Relaxed structures from a DFT study of gaseous MoO2(OH); name: hydroxodioxomolybdenum

They can include metastable forms and fragments. An ion may have rearranged or come apart. Learned potentials proposed many of the starting structures.

The neutral form of MoO2(OH) (1 H, 1 Mo and 3 O atoms, doublet), relaxed in ωB97X-D3(BJ):
5
pbc="F F F"
Mo -0.577 -0.015 0.21
O -1.637 1.21 -0.223
O -0.307 -0.082 1.864
O 0.802 -0.432 -0.992
H 1.719 -0.681 -0.859

The cation of MoO2(OH) (1 H, 1 Mo and 3 O atoms, charge +1, singlet), relaxed in ωB97X-D3(BJ):
5
pbc="F F F"
Mo -0.691 -0.199 0.236
O -1.377 1.29 0.189
O -0.077 -0.351 1.749
O 0.593 -0.324 -1.034
H 1.551 -0.416 -1.14

The anion of MoO2(OH) (1 H, 1 Mo and 3 O atoms, charge -1, singlet), relaxed in ωB97X-D3(BJ):
5
pbc="F F F"
Mo -0.469 0.179 0.195
O -1.827 1.077 -0.338
O -0.467 -0.358 1.826
O 1.005 -0.2 -1.002
H 1.758 -0.698 -0.681
